Relaxed structures from a DFT study of Ag at the coincidence interface of Cu(111) with Ti-terminated TiN(111)

They can include metastable forms and reference structures, such as a clean host or a free molecule. Learned potentials proposed many of the starting structures, and made any amorphous part.

A periodic cell (AgCu83N27Ti36), relaxed in r2SCAN with the first 30 atoms held:
147
Lattice="7.5849 4.3791 0 -7.5849 4.3791 0 0 0 24.2582" pbc="T T T"
N 0.834 1.48 19.421
N -1.695 2.94 19.379
N 3.362 2.94 19.379
N -4.223 4.399 19.422
N 0.834 4.399 19.422
N 5.89 4.399 19.422
N -1.695 5.859 19.421
N 3.362 5.859 19.421
N 0.834 7.319 19.379
Ti -2.522 1.507 20.564
Ti 2.535 1.507 20.564
Ti -0.041 2.94 20.564
Ti 5.016 2.94 20.564
Ti -2.522 4.372 20.564
Ti 2.535 4.372 20.564
Ti 0.006 5.886 20.564
Ti 2.488 7.319 20.564
Ti 0.006 8.751 20.564
Cu -0.501 0.865 22.843
Cu -4.088 2.943 22.843
Cu -1.695 2.94 22.771
Cu 0.969 2.943 22.843
Cu 3.362 2.94 22.771
Cu -5.552 5.01 22.843
Cu -0.495 5.01 22.843
Cu 4.561 5.01 22.843
Cu -3.029 5.244 22.843
Cu 2.027 5.244 22.843
Cu -1.56 7.322 22.843
Cu 0.834 7.319 22.771
Cu -2.932 2.187 0.647
Cu -0.418 2.24 0.646
Cu 2.124 2.187 0.646
Cu -6.778 4.391 0.648
Cu -1.722 4.392 0.649
Cu 3.336 4.392 0.648
Cu -2.947 6.619 0.648
Cu -0.405 6.566 0.647
Cu 2.11 6.619 0.647
Cu -4.219 4.399 0.653
Cu 0.838 4.399 0.651
Cu 5.894 4.399 0.652
Cu -1.681 1.48 2.705
Cu 0.841 1.478 2.699
Cu -5.483 3.673 2.709
Cu -2.957 3.664 2.71
Cu -0.426 3.674 2.705
Cu 2.101 3.664 2.705
Cu 4.631 3.674 2.708
Cu -4.212 5.859 2.707
Cu -1.69 5.858 2.702
Cu 0.845 5.858 2.706
Cu 3.37 5.859 2.701
Cu -0.428 8.042 2.709
Cu -0.418 0.748 4.761
Cu -4.215 2.94 4.77
Cu -1.684 2.942 4.76
Cu 0.844 2.939 4.759
Cu 3.373 2.941 4.76
Cu -5.476 5.129 4.762
Cu -2.952 5.13 4.767
Cu -0.421 5.131 4.76
Cu 2.11 5.129 4.759
Cu 4.643 5.134 4.76
Cu -1.686 7.318 4.769
Cu 0.843 7.315 4.764
Cu -2.942 2.221 6.822
Cu -0.417 2.207 6.812
Cu 2.111 2.213 6.813
Cu -6.731 4.389 6.813
Cu -4.212 4.401 6.839
Cu -1.683 4.405 6.815
Cu 0.848 4.402 6.815
Cu 3.394 4.409 6.805
Cu 5.912 4.402 6.83
Cu -2.952 6.589 6.826
Cu -0.419 6.588 6.826
Cu 2.109 6.581 6.825
Cu 0.847 1.448 8.844
Cu 2.166 3.711 8.83
Cu -1.697 1.497 8.885
Cu -5.467 3.628 8.892
Cu -2.925 3.693 8.892
Cu -0.425 3.656 8.853
Cu 4.658 3.652 8.885
Cu -4.242 5.874 8.901
Cu -1.692 5.865 8.876
Cu 0.823 5.858 8.897
Cu 3.39 5.869 8.876
Cu -0.395 8.052 8.887
Cu -0.518 5.066 10.949
Cu -0.504 0.804 10.951
Cu -4.073 2.94 10.969
Ag 1.004 2.94 10.983
Cu -5.504 4.959 10.973
Cu 4.592 5.048 10.952
Cu -2.999 5.217 10.961
Cu 2.1 5.306 10.971
Cu -1.568 7.313 10.966
Cu -1.692 2.937 11.063
Cu 3.486 2.946 11.065
Cu 0.824 7.315 11.062
Ti -2.523 1.505 13.264
Ti 2.541 1.504 13.271
Ti -0.06 2.934 13.32
Ti 5.026 2.935 13.27
Ti -2.52 4.368 13.266
Ti 2.542 4.37 13.272
Ti 0.011 5.882 13.264
Ti 2.49 7.314 13.261
Ti 0.013 8.748 13.266
N -0.85 1.462 14.436
N -3.391 2.937 14.424
N 1.668 2.937 14.431
N -5.901 4.406 14.425
N -0.849 4.411 14.436
N 4.213 4.404 14.425
N -3.372 5.848 14.426
N 1.684 5.847 14.425
N -0.856 7.316 14.425
Ti -4.221 4.397 15.642
Ti 0.837 4.399 15.65
Ti 5.892 4.398 15.645
Ti -1.692 5.856 15.646
Ti 3.363 5.857 15.643
Ti 0.837 7.317 15.649
Ti 0.837 1.476 15.65
Ti -1.699 2.938 15.66
Ti 3.362 2.938 15.652
N -0.008 0.017 16.917
N -2.538 1.477 16.918
N 2.521 1.478 16.917
N -5.064 2.938 16.916
N -0.009 2.938 16.92
N 5.048 2.938 16.918
N -2.538 4.399 16.918
N 2.521 4.398 16.918
N -0.008 5.859 16.917
Ti -0.85 1.474 18.189
Ti -3.386 2.939 18.187
Ti 1.671 2.938 18.188
Ti -5.906 4.402 18.187
Ti -0.85 4.403 18.188
Ti 4.207 4.403 18.187
Ti -3.378 5.854 18.187
Ti 1.679 5.854 18.187
Ti -0.857 7.318 18.187

A periodic cell (AgCu83N27Ti36), relaxed in r2SCAN with the first 30 atoms held:
147
Lattice="7.5849 4.3791 0 -7.5849 4.3791 0 0 0 24.2582" pbc="T T T"
N 0.834 1.48 19.421
N -1.695 2.94 19.379
N 3.362 2.94 19.379
N -4.223 4.399 19.422
N 0.834 4.399 19.422
N 5.89 4.399 19.422
N -1.695 5.859 19.421
N 3.362 5.859 19.421
N 0.834 7.319 19.379
Ti -2.522 1.507 20.564
Ti 2.535 1.507 20.564
Ti -0.041 2.94 20.564
Ti 5.016 2.94 20.564
Ti -2.522 4.372 20.564
Ti 2.535 4.372 20.564
Ti 0.006 5.886 20.564
Ti 2.488 7.319 20.564
Ti 0.006 8.751 20.564
Cu -0.501 0.865 22.843
Cu -4.088 2.943 22.843
Cu -1.695 2.94 22.771
Cu 0.969 2.943 22.843
Cu 3.362 2.94 22.771
Cu -5.552 5.01 22.843
Cu -0.495 5.01 22.843
Cu 4.561 5.01 22.843
Cu -3.029 5.244 22.843
Cu 2.027 5.244 22.843
Cu -1.56 7.322 22.843
Cu 0.834 7.319 22.771
Cu -2.935 2.178 0.646
Cu -0.42 2.23 0.647
Cu 2.121 2.178 0.646
Cu -6.78 4.38 0.648
Cu -1.724 4.381 0.646
Cu 3.334 4.382 0.649
Cu -2.95 6.61 0.65
Cu -0.407 6.556 0.646
Cu 2.109 6.61 0.649
Cu -4.223 4.391 0.653
Cu 0.835 4.39 0.651
Cu 5.891 4.389 0.653
Cu -1.688 1.461 2.705
Cu 0.834 1.46 2.699
Cu -2.962 3.648 2.706
Cu 2.097 3.647 2.706
Cu -5.488 3.657 2.713
Cu -0.431 3.656 2.704
Cu 4.625 3.656 2.713
Cu -4.22 5.844 2.709
Cu -1.695 5.839 2.699
Cu 0.842 5.841 2.705
Cu 3.367 5.842 2.702
Cu -0.433 8.02 2.708
Cu -0.427 0.712 4.754
Cu -4.217 2.918 4.77
Cu -1.692 2.915 4.755
Cu 0.837 2.913 4.757
Cu 3.362 2.919 4.771
Cu -5.488 5.108 4.769
Cu -2.964 5.108 4.758
Cu -0.426 5.106 4.756
Cu 2.112 5.109 4.757
Cu 4.635 5.107 4.769
Cu -1.694 7.287 4.769
Cu 0.838 7.289 4.768
Cu -0.427 2.139 6.782
Cu -2.95 2.186 6.831
Cu 2.095 2.187 6.835
Cu -6.742 4.355 6.824
Cu -4.228 4.375 6.833
Cu -1.71 4.383 6.788
Cu 0.868 4.384 6.794
Cu 3.382 4.373 6.828
Cu 5.897 4.354 6.831
Cu -2.965 6.558 6.829
Cu -0.428 6.554 6.831
Cu 2.111 6.559 6.826
Cu -1.751 1.399 8.898
Cu 0.878 1.383 8.896
Cu -5.475 3.602 8.903
Ag -0.412 3.595 8.921
Cu 2.181 3.646 8.911
Cu 4.642 3.604 8.906
Cu -2.991 3.65 8.895
Cu -4.238 5.831 8.904
Cu 3.363 5.82 8.894
Cu -1.709 5.859 8.897
Cu 0.834 5.877 8.899
Cu -0.407 8.028 8.902
Cu -0.476 0.832 10.96
Cu -4.103 2.872 10.977
Cu 1.024 2.856 11.032
Cu -5.517 4.961 10.99
Cu 4.571 4.983 10.988
Cu -3.004 5.186 10.964
Cu 2.033 5.188 10.963
Cu -1.557 7.283 10.982
Cu -1.714 2.893 11.122
Cu 3.405 2.896 11.073
Cu -0.492 5 11.053
Cu 0.841 7.282 11.075
Ti -2.522 1.504 13.275
Ti 2.534 1.51 13.27
Ti -5.094 2.94 13.27
Ti -0.04 2.944 13.276
Ti 5.02 2.939 13.271
Ti -7.571 4.372 13.264
Ti -2.516 4.373 13.273
Ti 2.541 4.367 13.265
Ti 0.011 5.893 13.288
N -0.845 1.471 14.426
N -3.388 2.94 14.428
N 1.668 2.941 14.43
N -5.901 4.409 14.427
N -0.845 4.411 14.435
N 4.212 4.406 14.429
N 1.687 5.85 14.428
N -3.373 5.851 14.427
N -0.86 7.323 14.431
Ti 0.835 1.48 15.645
Ti -4.22 4.4 15.645
Ti 0.837 4.4 15.648
Ti 5.894 4.4 15.646
Ti -1.693 5.86 15.649
Ti 3.364 5.859 15.646
Ti -1.692 2.941 15.654
Ti 3.364 2.94 15.652
Ti 0.837 7.322 15.654
N -0.008 0.021 16.918
N -2.536 1.48 16.918
N 2.521 1.48 16.917
N -5.064 2.94 16.918
N -0.008 2.94 16.918
N 5.048 2.94 16.918
N -2.537 4.4 16.918
N 2.521 4.399 16.918
N -0.007 5.86 16.919
Ti -0.85 1.475 18.188
Ti -3.385 2.939 18.187
Ti 1.672 2.939 18.187
Ti -5.906 4.403 18.187
Ti -0.849 4.403 18.188
Ti 4.207 4.403 18.187
Ti -3.378 5.855 18.188
Ti 1.679 5.854 18.188
Ti -0.857 7.319 18.188

A periodic cell (AgCu83N27Ti36), relaxed in r2SCAN with the first 30 atoms held:
147
Lattice="7.5849 4.3791 0 -7.5849 4.3791 0 0 0 24.2582" pbc="T T T"
N 0.834 1.48 19.421
N -1.695 2.94 19.379
N 3.362 2.94 19.379
N -4.223 4.399 19.422
N 0.834 4.399 19.422
N 5.89 4.399 19.422
N -1.695 5.859 19.421
N 3.362 5.859 19.421
N 0.834 7.319 19.379
Ti -2.522 1.507 20.564
Ti 2.535 1.507 20.564
Ti -0.041 2.94 20.564
Ti 5.016 2.94 20.564
Ti -2.522 4.372 20.564
Ti 2.535 4.372 20.564
Ti 0.006 5.886 20.564
Ti 2.488 7.319 20.564
Ti 0.006 8.751 20.564
Cu -0.501 0.865 22.843
Cu -4.088 2.943 22.843
Cu -1.695 2.94 22.771
Cu 0.969 2.943 22.843
Cu 3.362 2.94 22.771
Cu -5.552 5.01 22.843
Cu -0.495 5.01 22.843
Cu 4.561 5.01 22.843
Cu -3.029 5.244 22.843
Cu 2.027 5.244 22.843
Cu -1.56 7.322 22.843
Cu 0.834 7.319 22.771
Cu -2.935 2.186 0.649
Cu -0.42 2.239 0.646
Cu 2.123 2.186 0.645
Cu -6.779 4.39 0.646
Cu -1.723 4.391 0.649
Cu 3.335 4.391 0.649
Cu -2.946 6.619 0.649
Cu -0.405 6.564 0.648
Cu 2.109 6.617 0.649
Cu -4.221 4.399 0.651
Cu 0.837 4.398 0.651
Cu 5.894 4.399 0.651
Cu -1.686 1.479 2.705
Cu 0.838 1.477 2.696
Cu -5.486 3.671 2.706
Cu -2.962 3.664 2.709
Cu -0.43 3.672 2.705
Cu 2.1 3.662 2.706
Cu 4.632 3.675 2.709
Cu -4.213 5.859 2.705
Cu -1.69 5.856 2.706
Cu 0.844 5.852 2.708
Cu 3.366 5.856 2.707
Cu -0.429 8.04 2.705
Cu -0.423 0.746 4.756
Cu -4.222 2.938 4.772
Cu -1.697 2.943 4.756
Cu 0.84 2.938 4.756
Cu 3.379 2.944 4.755
Cu -5.477 5.127 4.755
Cu -2.955 5.13 4.769
Cu -0.423 5.122 4.768
Cu 2.107 5.121 4.771
Cu 4.639 5.132 4.771
Cu -1.682 7.318 4.77
Cu 0.842 7.305 4.755
Cu -2.958 2.218 6.829
Cu -0.45 2.221 6.785
Cu 2.137 2.228 6.784
Cu -6.736 4.364 6.784
Cu -4.22 4.4 6.842
Cu -1.691 4.403 6.823
Cu 0.847 4.387 6.841
Cu 3.388 4.402 6.829
Cu 5.909 4.402 6.842
Cu -2.939 6.591 6.824
Cu -0.419 6.577 6.823
Cu 2.106 6.572 6.829
Cu -1.758 1.487 8.913
Ag 0.848 1.477 8.911
Cu -5.445 3.594 8.913
Cu 4.647 3.641 8.903
Cu -2.929 3.685 8.903
Cu -0.446 3.69 8.896
Cu 2.158 3.727 8.914
Cu -4.173 5.868 8.896
Cu -1.681 5.856 8.892
Cu 0.822 5.861 8.902
Cu 3.376 5.856 8.896
Cu -0.425 8.008 8.896
Cu -0.518 0.847 11.035
Cu -4.062 2.92 10.986
Cu 0.986 2.979 11.038
Cu -5.497 4.983 11.032
Cu -0.476 5.033 10.975
Cu 4.558 5.006 10.981
Cu -2.986 5.23 10.977
Cu 2.057 5.261 10.983
Cu -1.567 7.306 10.981
Cu -1.667 2.947 11.066
Cu 3.378 2.92 11.066
Cu 0.833 7.323 11.066
Ti -2.518 1.506 13.267
Ti 2.536 1.512 13.282
Ti -0.043 2.932 13.282
Ti 5.018 2.936 13.269
Ti -2.519 4.367 13.268
Ti 2.538 4.366 13.267
Ti 0.009 5.885 13.268
Ti 2.489 7.316 13.267
Ti 0.015 8.744 13.283
N -0.846 1.465 14.434
N -3.39 2.937 14.426
N 1.666 2.94 14.434
N -5.899 4.406 14.433
N -0.846 4.407 14.427
N 4.212 4.407 14.425
N -3.372 5.848 14.428
N 1.684 5.847 14.425
N -0.861 7.315 14.429
Ti -4.221 4.397 15.646
Ti 0.836 4.399 15.646
Ti 5.891 4.397 15.646
Ti -1.693 5.857 15.646
Ti 3.364 5.857 15.643
Ti 0.835 1.478 15.651
Ti -1.694 2.938 15.653
Ti 3.364 2.94 15.653
Ti 0.837 7.316 15.653
N -0.009 0.018 16.919
N -2.537 1.478 16.917
N 2.521 1.479 16.919
N -5.064 2.938 16.917
N -0.009 2.939 16.919
N 5.048 2.938 16.918
N -2.537 4.398 16.918
N 2.52 4.399 16.917
N -0.008 5.858 16.918
Ti -0.85 1.475 18.188
Ti -3.385 2.938 18.187
Ti 1.671 2.939 18.188
Ti -5.906 4.402 18.188
Ti -0.85 4.403 18.187
Ti 4.207 4.403 18.187
Ti -3.378 5.854 18.188
Ti 1.679 5.854 18.187
Ti -0.857 7.318 18.187

A periodic cell (AgCu83N27Ti36), relaxed in r2SCAN with the first 30 atoms held:
147
Lattice="7.5849 4.3791 0 -7.5849 4.3791 0 0 0 24.2582" pbc="T T T"
N 0.834 1.48 19.421
N -1.695 2.94 19.379
N 3.362 2.94 19.379
N -4.223 4.399 19.422
N 0.834 4.399 19.422
N 5.89 4.399 19.422
N -1.695 5.859 19.421
N 3.362 5.859 19.421
N 0.834 7.319 19.379
Ti -2.522 1.507 20.564
Ti 2.535 1.507 20.564
Ti -0.041 2.94 20.564
Ti 5.016 2.94 20.564
Ti -2.522 4.372 20.564
Ti 2.535 4.372 20.564
Ti 0.006 5.886 20.564
Ti 2.488 7.319 20.564
Ti 0.006 8.751 20.564
Cu -0.501 0.865 22.843
Cu -4.088 2.943 22.843
Cu -1.695 2.94 22.771
Cu 0.969 2.943 22.843
Cu 3.362 2.94 22.771
Cu -5.552 5.01 22.843
Cu -0.495 5.01 22.843
Cu 4.561 5.01 22.843
Cu -3.029 5.244 22.843
Cu 2.027 5.244 22.843
Cu -1.56 7.322 22.843
Cu 0.834 7.319 22.771
Cu -2.931 2.186 0.645
Cu -0.416 2.239 0.645
Cu 2.126 2.186 0.646
Cu -6.776 4.39 0.647
Cu -1.719 4.39 0.646
Cu 3.338 4.39 0.648
Cu -2.945 6.618 0.647
Cu -0.402 6.565 0.646
Cu 2.113 6.619 0.647
Cu -4.218 4.399 0.651
Cu 0.84 4.398 0.651
Cu 5.896 4.397 0.651
Cu -1.68 1.477 2.703
Cu 0.843 1.477 2.698
Cu -5.48 3.673 2.706
Cu -2.953 3.662 2.704
Cu -0.422 3.672 2.703
Cu 2.106 3.662 2.707
Cu 4.633 3.67 2.707
Cu -4.209 5.858 2.707
Cu -1.684 5.855 2.698
Cu 0.851 5.857 2.706
Cu 3.373 5.856 2.698
Cu -0.425 8.039 2.706
Cu -0.416 0.744 4.757
Cu -4.209 2.939 4.758
Cu -1.679 2.938 4.753
Cu 0.849 2.937 4.759
Cu 3.377 2.938 4.767
Cu -5.475 5.131 4.761
Cu -2.944 5.126 4.759
Cu -0.412 5.127 4.756
Cu 2.119 5.127 4.761
Cu 4.642 5.126 4.759
Cu -1.681 7.31 4.762
Cu 0.849 7.317 4.763
Cu -2.94 2.21 6.805
Cu -0.41 2.202 6.804
Cu 2.115 2.215 6.826
Cu -6.732 4.399 6.819
Cu -4.211 4.404 6.815
Cu -1.668 4.398 6.804
Cu 0.867 4.401 6.815
Cu 3.393 4.397 6.826
Cu 5.91 4.383 6.815
Cu -2.942 6.578 6.826
Cu -0.409 6.583 6.818
Cu 2.123 6.587 6.818
Cu -1.69 1.455 8.837
Cu -2.943 3.695 8.837
Cu -0.377 3.657 8.836
Cu 0.854 1.484 8.879
Cu -5.471 3.65 8.876
Cu 4.657 3.63 8.894
Cu 2.148 3.687 8.895
Cu -1.672 5.848 8.88
Cu -4.229 5.867 8.893
Cu 0.852 5.871 8.874
Cu 3.398 5.857 8.88
Cu -0.389 8.044 8.876
Cu -0.422 0.77 10.924
Cu -4.166 2.949 10.933
Cu -0.397 5.091 10.922
Ag -1.669 2.938 11.029
Cu 1.012 2.93 10.983
Cu -5.519 5.03 10.958
Cu 4.582 4.993 10.973
Cu 2.084 5.233 10.959
Cu -2.996 5.264 10.975
Cu -1.551 7.304 10.968
Cu 3.387 2.937 11.063
Cu 0.86 7.316 11.061
Ti -2.531 1.491 13.292
Ti 2.536 1.506 13.263
Ti -0.019 2.935 13.294
Ti 5.019 2.936 13.264
Ti -2.529 4.383 13.292
Ti 2.536 4.367 13.263
Ti 0.006 5.885 13.264
Ti 2.491 7.314 13.265
Ti 0.009 8.747 13.264
N -0.846 1.467 14.427
N -3.391 2.937 14.429
N 1.673 2.937 14.434
N -5.902 4.405 14.422
N -0.845 4.407 14.426
N 4.208 4.401 14.432
N 1.682 5.847 14.423
N -3.377 5.852 14.432
N -0.861 7.317 14.424
Ti 0.834 1.475 15.647
Ti -4.224 4.395 15.646
Ti 0.834 4.401 15.646
Ti 5.895 4.398 15.646
Ti -1.69 5.858 15.647
Ti 3.361 5.859 15.647
Ti 0.835 7.317 15.648
Ti -1.693 2.938 15.655
Ti 3.363 2.938 15.652
N -0.009 0.018 16.918
N -2.537 1.478 16.918
N 2.52 1.479 16.918
N -5.066 2.938 16.918
N -0.008 2.938 16.918
N 5.048 2.938 16.918
N -2.538 4.399 16.918
N 2.519 4.398 16.918
N -0.008 5.859 16.917
Ti -0.85 1.475 18.188
Ti -3.385 2.939 18.188
Ti 1.671 2.939 18.188
Ti -5.906 4.402 18.187
Ti -0.85 4.403 18.188
Ti 4.207 4.403 18.188
Ti -3.378 5.854 18.188
Ti 1.678 5.854 18.187
Ti -0.857 7.318 18.187

A periodic cell (AgCu84N27Ti36), relaxed in r2SCAN with the first 30 atoms held:
148
Lattice="7.5849 4.3791 0 -7.5849 4.3791 0 0 0 24.2582" pbc="T T T"
N 0.834 1.48 19.421
N -1.695 2.94 19.379
N 3.362 2.94 19.379
N -4.223 4.399 19.422
N 0.834 4.399 19.422
N 5.89 4.399 19.422
N -1.695 5.859 19.421
N 3.362 5.859 19.421
N 0.834 7.319 19.379
Ti -2.522 1.507 20.564
Ti 2.535 1.507 20.564
Ti -0.041 2.94 20.564
Ti 5.016 2.94 20.564
Ti -2.522 4.372 20.564
Ti 2.535 4.372 20.564
Ti 0.006 5.886 20.564
Ti 2.488 7.319 20.564
Ti 0.006 8.751 20.564
Cu -0.501 0.865 22.843
Cu -4.088 2.943 22.843
Cu -1.695 2.94 22.771
Cu 0.969 2.943 22.843
Cu 3.362 2.94 22.771
Cu -5.552 5.01 22.843
Cu -0.495 5.01 22.843
Cu 4.561 5.01 22.843
Cu -3.029 5.244 22.843
Cu 2.027 5.244 22.843
Cu -1.56 7.322 22.843
Cu 0.834 7.319 22.771
Cu -2.933 2.187 0.635
Cu -0.419 2.242 0.633
Cu 2.125 2.187 0.632
Cu -6.779 4.391 0.633
Cu -4.22 4.401 0.637
Cu -1.724 4.392 0.636
Cu 0.837 4.399 0.637
Cu 3.335 4.392 0.636
Cu 5.895 4.401 0.637
Cu -2.945 6.621 0.635
Cu -0.404 6.565 0.635
Cu 2.111 6.62 0.635
Cu -1.685 1.481 2.681
Cu 0.839 1.48 2.67
Cu -5.483 3.674 2.681
Cu -2.962 3.668 2.684
Cu -0.429 3.675 2.681
Cu 2.1 3.666 2.681
Cu 4.634 3.678 2.683
Cu -4.211 5.862 2.68
Cu -1.689 5.859 2.681
Cu 0.845 5.855 2.683
Cu 3.368 5.859 2.682
Cu -0.428 8.043 2.681
Cu -0.423 0.75 4.719
Cu -4.217 2.941 4.737
Cu -1.698 2.943 4.718
Cu 0.841 2.942 4.719
Cu 3.377 2.952 4.717
Cu -5.477 5.132 4.719
Cu -2.955 5.136 4.734
Cu -0.423 5.125 4.733
Cu 2.107 5.129 4.736
Cu 4.636 5.133 4.736
Cu -1.681 7.322 4.734
Cu 0.847 7.311 4.717
Cu -0.443 2.229 6.74
Cu 2.137 2.228 6.739
Cu -6.74 4.373 6.74
Cu -2.953 2.207 6.79
Cu -4.222 4.398 6.791
Cu -1.688 4.393 6.769
Cu 0.857 4.395 6.79
Cu 3.372 4.412 6.791
Cu 5.904 4.416 6.791
Cu -2.953 6.603 6.769
Cu -0.407 6.593 6.768
Cu 2.12 6.591 6.79
Cu 0.85 1.483 8.626
Cu -1.681 5.863 8.737
Cu -2.944 3.653 8.82
Cu -0.36 3.688 8.838
Cu 4.625 3.683 8.822
Cu -4.221 5.807 8.84
Cu 0.865 5.874 8.817
Cu -0.457 8.091 8.841
Cu -1.683 1.541 8.878
Cu -5.519 3.641 8.88
Cu 2.165 3.649 8.879
Cu 3.377 5.862 8.879
Cu -2.733 5 10.824
Cu -0.409 5.379 10.816
Cu -1.902 7.201 10.825
Cu -3.338 2.528 11.036
Cu 3.839 4.573 11.038
Cu 2.026 6.088 11.034
Ag 0.84 1.476 11.062
Cu 3.268 2.371 11.08
Cu -1.145 3.134 11.074
Cu 1.309 3.869 11.133
Cu -4.9 4.257 11.137
Cu 6.117 5.068 11.135
Cu 0.408 7.688 11.08
Ti 0.018 5.862 13.249
Ti -0.011 0.017 13.32
Ti -2.539 1.481 13.298
Ti 2.523 1.471 13.321
Ti -5.067 2.93 13.298
Ti -0.004 2.938 13.32
Ti 5.031 2.954 13.252
Ti -2.543 4.369 13.25
Ti 2.529 4.395 13.298
N -3.38 2.94 14.446
N -0.852 4.406 14.42
N 4.21 4.395 14.447
N -3.369 5.852 14.423
N 1.675 5.853 14.445
N -0.858 7.309 14.422
N -0.853 1.481 14.458
N 1.683 2.936 14.458
N -5.91 4.391 14.458
Ti -1.692 5.856 15.636
Ti 0.836 1.478 15.675
Ti -1.695 2.943 15.662
Ti 3.369 2.937 15.663
Ti -4.217 4.395 15.658
Ti 0.836 4.401 15.657
Ti 5.889 4.395 15.658
Ti 3.364 5.856 15.66
Ti 0.832 7.312 15.662
N -0.009 0.016 16.928
N -2.536 1.479 16.926
N 2.523 1.479 16.928
N -5.066 2.938 16.926
N -0.01 2.94 16.928
N 5.051 2.935 16.922
N -2.535 4.401 16.922
N 2.52 4.397 16.926
N -0.012 5.857 16.922
Ti -0.85 1.474 18.194
Ti -3.385 2.939 18.192
Ti 1.672 2.939 18.194
Ti -5.906 4.402 18.194
Ti -0.85 4.404 18.189
Ti 4.207 4.402 18.192
Ti -3.377 5.853 18.19
Ti 1.678 5.854 18.192
Ti -0.858 7.316 18.19

A periodic cell (AgCu84N27Ti36), relaxed in r2SCAN with the first 30 atoms held:
148
Lattice="7.5849 4.3791 0 -7.5849 4.3791 0 0 0 24.2582" pbc="T T T"
N 0.834 1.48 19.421
N -1.695 2.94 19.379
N 3.362 2.94 19.379
N -4.223 4.399 19.422
N 0.834 4.399 19.422
N 5.89 4.399 19.422
N -1.695 5.859 19.421
N 3.362 5.859 19.421
N 0.834 7.319 19.379
Ti -2.522 1.507 20.564
Ti 2.535 1.507 20.564
Ti -0.041 2.94 20.564
Ti 5.016 2.94 20.564
Ti -2.522 4.372 20.564
Ti 2.535 4.372 20.564
Ti 0.006 5.886 20.564
Ti 2.488 7.319 20.564
Ti 0.006 8.751 20.564
Cu -0.501 0.865 22.843
Cu -4.088 2.943 22.843
Cu -1.695 2.94 22.771
Cu 0.969 2.943 22.843
Cu 3.362 2.94 22.771
Cu -5.552 5.01 22.843
Cu -0.495 5.01 22.843
Cu 4.561 5.01 22.843
Cu -3.029 5.244 22.843
Cu 2.027 5.244 22.843
Cu -1.56 7.322 22.843
Cu 0.834 7.319 22.771
Cu -2.933 2.184 0.634
Cu -0.419 2.242 0.635
Cu 2.123 2.185 0.632
Cu -6.78 4.39 0.634
Cu -4.221 4.397 0.637
Cu -1.724 4.39 0.634
Cu 0.836 4.4 0.639
Cu 3.333 4.389 0.634
Cu 5.894 4.399 0.639
Cu -2.946 6.619 0.633
Cu -0.404 6.565 0.636
Cu 2.109 6.618 0.635
Cu -1.685 1.479 2.684
Cu 0.836 1.479 2.673
Cu -5.487 3.67 2.682
Cu -2.96 3.661 2.681
Cu -0.431 3.677 2.683
Cu 2.097 3.663 2.681
Cu 4.63 3.671 2.68
Cu -4.213 5.854 2.677
Cu -1.69 5.857 2.677
Cu 0.842 5.858 2.689
Cu 3.365 5.852 2.675
Cu -0.428 8.044 2.684
Cu -0.423 0.754 4.731
Cu -4.219 2.929 4.72
Cu -1.688 2.943 4.727
Cu 0.833 2.943 4.719
Cu 3.37 2.932 4.714
Cu -5.486 5.124 4.718
Cu -2.95 5.124 4.724
Cu -0.427 5.133 4.742
Cu 2.102 5.125 4.733
Cu 4.635 5.12 4.725
Cu -1.681 7.317 4.727
Cu 0.835 7.32 4.736
Cu 2.085 2.213 6.738
Cu -4.221 4.392 6.749
Cu -2.941 2.205 6.752
Cu -0.414 2.218 6.781
Cu -6.748 4.409 6.79
Cu -1.686 4.399 6.794
Cu 0.834 4.395 6.79
Cu 3.376 4.373 6.762
Cu 5.917 4.395 6.781
Cu -2.927 6.594 6.754
Cu -0.418 6.59 6.807
Cu 2.093 6.589 6.769
Cu 3.368 5.843 8.727
Cu -4.234 5.931 8.693
Cu -1.657 1.488 8.795
Cu 2.114 3.648 8.815
Cu -5.493 3.674 8.816
Cu -2.995 3.672 8.8
Cu 4.703 3.682 8.833
Cu 0.83 5.799 8.846
Cu 0.855 1.484 8.879
Cu -0.453 3.626 8.878
Cu -1.694 5.842 8.862
Cu -0.363 8.033 8.884
Cu -4.453 2.789 10.832
Cu 2.3 5.005 10.825
Cu 4.664 5.421 10.793
Cu -0.52 1.692 11.032
Cu -2.079 3.352 11.042
Cu -6.304 4.578 11.04
Ag -3.896 5.142 11.004
Cu 1.68 2.587 11.055
Cu 3.927 3.222 11.089
Cu 6.329 3.824 11.116
Cu 0.095 4.332 11.119
Cu 0.695 6.756 11.067
Cu -1.603 5.916 11.265
Ti -2.512 1.483 13.242
Ti -0.007 0.014 13.293
Ti 2.505 1.487 13.31
Ti -0.011 2.933 13.287
Ti 5.057 2.927 13.315
Ti -5.087 2.952 13.26
Ti -2.517 4.401 13.317
Ti 2.514 4.371 13.254
Ti -0.009 5.853 13.319
N -0.854 1.475 14.44
N -3.385 2.932 14.416
N 1.675 2.941 14.45
N -5.907 4.396 14.448
N 4.206 4.405 14.418
N 1.689 5.853 14.425
N -0.848 4.392 14.462
N -3.382 5.857 14.455
N -0.846 7.316 14.462
Ti 3.367 5.857 15.636
Ti 0.833 1.477 15.659
Ti -1.698 2.931 15.66
Ti 3.364 2.943 15.663
Ti -4.224 4.394 15.657
Ti 0.841 4.395 15.659
Ti 5.89 4.403 15.655
Ti -1.695 5.858 15.675
Ti 0.842 7.317 15.665
N -0.01 0.018 16.925
N -2.539 1.478 16.922
N 2.521 1.479 16.924
N -5.062 2.935 16.922
N -0.01 2.939 16.925
N 5.047 2.941 16.928
N -2.538 4.394 16.928
N 2.522 4.401 16.922
N -0.005 5.858 16.929
Ti -0.85 1.475 18.191
Ti -3.386 2.937 18.189
Ti 1.671 2.939 18.192
Ti -5.906 4.402 18.192
Ti -0.849 4.402 18.194
Ti 4.207 4.404 18.189
Ti -3.379 5.854 18.194
Ti 1.68 5.853 18.191
Ti -0.857 7.319 18.194
